Relaxed crystal structures

Na2CdGeS4 (Pmn21), relaxed in HSE06:
{"group": "Pmn2_1", "cell": {"a": 7.853, "b": 7.714, "c": 6.714}, "sites": [["Na", "4b", 0.2423, 0.1641, 0], ["Cd", "2a", 0, 0.3674, 0.4995], ["Ge", "2a", 0, 0.6623, 1.0043], ["S", "2a", 0, 0.3975, 0.8805], ["S", "2a", 0, 0.6588, 0.3335], ["S", "4b", 0.2303, 0.8117, 0.91]]}
